Relaxed point defects in HoNiSi2 (Immm)

Each is one defect in a periodic cell, named by the atoms that it adds and removes. Nearby atoms may have rearranged, and its site needn't be the most stable one. Unless it was free, the lattice is the bulk crystal's, which may come from another functional.

One Ho vacancy (Ho19Ni20Si40), relaxed in r2SCAN:
79
Lattice="-6.0581 4.1067 -7.6821 -6.0581 4.1067 7.6821 -4.0387 16.4268 0" pbc="T T T"
Si -6.058 4.107 -6.475
Ni -6.06 6.146 -5.477
Ni -10.095 18.495 -5.477
Si -8.079 11.026 -4.668
Si -8.076 13.614 -4.668
Si -4.16 2.882 -4.551
Si -11.995 21.758 -4.551
Ho -8.059 8.177 -4.528
Ho -8.096 16.463 -4.528
Si -6.06 6.604 -3.137
Ho -10.101 12.326 -3.148
Ho -6.054 12.315 -3.148
Si -10.095 18.036 -3.137
Si -6.068 9.444 -3.01
Si -10.087 9.49 -3.003
Si -10.087 15.197 -3.01
Si -6.068 15.15 -3.003
Ni -8.089 6.165 -2.256
Ni -4.027 6.158 -2.262
Ni -8.068 10.249 -2.275
Ni -4.059 10.248 -2.3
Ni -12.096 14.392 -2.3
Ni -8.086 14.391 -2.275
Ni -12.128 18.482 -2.262
Ni -8.066 18.475 -2.256
Si -4.116 4.104 -1.228
Si -8.147 8.21 -1.213
Si -3.996 8.21 -1.24
Si -12.122 12.332 -1.168
Si -4.033 12.308 -1.168
Si -12.159 16.43 -1.24
Si -8.008 16.43 -1.213
Si -12.039 20.536 -1.228
Si -8.077 12.32 -1.147
Ho -2.027 2.107 0.014
Ho -6.059 6.131 -0.039
Ho -2.027 6.098 -0.008
Ho -10.095 10.32 0.025
Ho -6.06 10.319 0.001
Ho -10.095 14.321 0.001
Ho -6.06 14.32 0.025
Ho -14.128 18.542 -0.008
Ho -10.095 18.509 -0.039
Ho -14.128 22.533 0.014
Si -4.038 4.098 1.123
Si -12.106 12.329 1.144
Si -4.049 12.312 1.144
Si -12.117 20.542 1.123
Si -4.065 8.215 1.225
Si -8.077 12.32 1.184
Si -12.09 16.425 1.225
Si -7.999 8.22 1.268
Si -8.156 16.42 1.268
Ni -8.127 6.172 2.31
Ni -4.041 6.161 2.274
Ni -8.132 10.256 2.327
Ni -4.035 10.253 2.274
Ni -12.119 14.387 2.274
Ni -8.022 14.384 2.327
Ni -12.114 18.479 2.274
Ni -8.028 18.468 2.31
Si -6.07 6.956 2.957
Si -6.071 9.499 2.978
Si -10.084 15.141 2.978
Si -10.085 17.685 2.957
Ho -6.058 4.107 3.134
Si -10.219 9.441 3.13
Si -5.936 15.199 3.13
Ho -10.12 12.294 3.164
Ho -6.035 12.346 3.164
Ho -8.079 8.21 4.528
Ho -8.076 16.43 4.528
Si -4.04 2.845 4.71
Si -8.073 11.054 4.699
Si -8.082 13.586 4.699
Si -12.115 21.796 4.71
Ni -6.051 6.159 5.383
Ni -10.104 18.481 5.383
Si -6.058 4.107 6.417

One Ni vacancy (Ho20Ni19Si40), relaxed in r2SCAN:
79
Lattice="-6.0581 4.1067 -7.6821 -6.0581 4.1067 7.6821 -4.0387 16.4268 0" pbc="T T T"
Si -6.073 4.196 -6.298
Ni -10.1 18.491 -5.397
Si -12.089 21.671 -4.916
Si -8.076 13.575 -4.697
Si -4.05 2.78 -4.622
Si -8.073 10.993 -4.641
Ho -8.039 8.108 -4.524
Ho -8.079 16.402 -4.55
Ho -6.057 4.261 -3.149
Ho -10.094 12.335 -3.141
Ho -6.054 12.35 -3.14
Si -10.095 17.77 -3.066
Si -10.09 9.491 -3.031
Si -6.056 9.555 -3.043
Si -10.09 15.176 -2.992
Si -6.061 15.173 -2.976
Si -6.059 7.159 -2.557
Ni -8.079 6.179 -2.278
Ni -4.04 6.177 -2.281
Ni -8.082 10.27 -2.292
Ni -12.106 14.394 -2.307
Ni -8.078 14.393 -2.279
Ni -12.112 18.491 -2.305
Ni -8.087 18.493 -2.294
Si -12.15 16.437 -1.256
Si -4.039 4.116 -1.159
Si -8.091 8.231 -1.243
Si -4.066 8.229 -1.239
Si -12.124 12.34 -1.174
Si -8.083 12.332 -1.161
Si -4.033 12.329 -1.162
Si -8.033 16.44 -1.238
Si -12.107 20.54 -1.163
Ho -10.099 10.33 -0.053
Ho -2.014 2.121 -0.049
Ho -2.015 6.105 0.012
Ho -6.061 10.315 -0.019
Ho -10.103 14.322 0.002
Ho -6.048 14.319 0.016
Ho -14.139 18.533 -0.018
Ho -10.093 18.531 -0.031
Ho -14.144 22.534 0.019
Ho -6.063 6.083 0.117
Si -12.115 12.335 1.134
Si -4.035 4.095 1.163
Si -8.076 8.189 1.244
Si -4.047 8.193 1.243
Si -8.079 12.308 1.157
Si -4.035 12.309 1.152
Si -12.089 16.417 1.225
Si -8.089 16.409 1.241
Si -12.125 20.518 1.156
Ni -8.079 6.144 2.305
Ni -4.027 6.143 2.305
Ni -8.089 10.247 2.268
Ni -4.038 10.247 2.279
Ni -12.113 14.379 2.291
Ni -8.089 14.351 2.281
Ni -12.114 18.456 2.273
Ni -8.066 18.461 2.274
Si -10.125 9.356 2.756
Si -6.059 6.914 3.043
Si -6.061 9.463 2.965
Si -10.09 15.103 3.034
Si -10.09 17.672 2.96
Ho -6.054 12.293 3.126
Si -6.06 15.1 3.052
Ho -10.1 20.503 3.137
Ho -10.135 12.216 3.157
Ho -8.095 8.246 4.527
Ho -8.067 16.46 4.533
Si -8.082 13.613 4.634
Si -4.057 2.848 4.707
Si -8.066 11.069 4.706
Si -12.12 21.824 4.667
Ni -6.06 6.168 5.372
Ni -10.085 14.379 5.386
Ni -10.107 18.503 5.422
Si -6.017 4.138 6.473

One Si vacancy (Ho20Ni20Si39), relaxed in r2SCAN:
79
Lattice="-6.0581 4.1067 -7.6821 -6.0581 4.1067 7.6821 -4.0387 16.4268 0" pbc="T T T"
Ni -6.057 6.281 -5.286
Ni -10.098 18.359 -5.286
Si -4.059 2.869 -4.779
Si -12.096 21.771 -4.779
Si -8.073 11.04 -4.67
Si -8.081 13.6 -4.67
Ho -8.084 8.199 -4.533
Ho -8.071 16.441 -4.533
Ho -6.058 4.107 -3.23
Ho -10.089 12.311 -3.129
Ho -6.066 12.33 -3.129
Si -10.095 9.473 -2.968
Si -6.061 9.513 -3.01
Si -10.093 15.127 -3.01
Si -6.06 15.167 -2.968
Si -6.055 7.014 -2.86
Si -10.099 17.626 -2.86
Ni -8.077 6.167 -2.291
Ni -4.028 6.159 -2.314
Ni -8.082 10.256 -2.271
Ni -4.033 10.258 -2.294
Ni -12.122 14.382 -2.294
Ni -8.072 14.385 -2.271
Ni -12.127 18.481 -2.314
Ni -8.078 18.473 -2.291
Si -4.094 8.204 -1.262
Si -12.061 16.436 -1.262
Si -4.053 4.114 -1.174
Si -8.173 8.21 -1.231
Si -12.127 12.337 -1.163
Si -8.077 12.32 -1.152
Si -4.028 12.303 -1.163
Si -7.982 16.431 -1.231
Si -12.102 20.527 -1.174
Ho -2.017 2.156 -0.002
Ho -6.07 6.102 0.015
Ho -2.025 6.118 -0.015
Ho -6.071 10.311 0
Ho -10.108 10.364 0.005
Ho -10.084 14.329 0
Ho -6.047 14.276 0.005
Ho -14.13 18.522 -0.015
Ho -10.085 18.539 0.015
Ho -14.138 22.484 -0.002
Si -4.043 4.11 1.153
Si -8.084 8.2 1.247
Si -4.065 8.199 1.231
Si -8.077 12.32 1.163
Si -4.031 12.286 1.154
Si -12.124 12.354 1.154
Si -12.09 16.441 1.231
Si -8.07 16.44 1.247
Si -12.112 20.531 1.153
Ni -8.064 6.156 2.303
Ni -4.031 6.16 2.296
Ni -4.035 10.245 2.281
Ni -8.065 10.259 2.276
Ni -12.12 14.395 2.281
Ni -8.089 14.382 2.276
Ni -12.124 18.48 2.296
Ni -8.091 18.485 2.303
Si -10.109 9.463 2.926
Si -6.046 15.177 2.926
Si -6.048 6.962 2.971
Si -6.053 9.489 3.002
Si -10.102 15.151 3.002
Si -10.107 17.679 2.971
Ho -10.107 12.31 3.132
Ho -6.048 12.331 3.132
Ho -6.058 4.107 3.152
Ho -8.087 8.201 4.53
Ho -8.068 16.439 4.53
Si -8.071 11.033 4.637
Si -8.084 13.607 4.637
Si -4.048 2.845 4.72
Si -12.107 21.795 4.72
Ni -6.052 6.184 5.379
Ni -10.103 18.457 5.379
Si -6.058 4.107 6.333
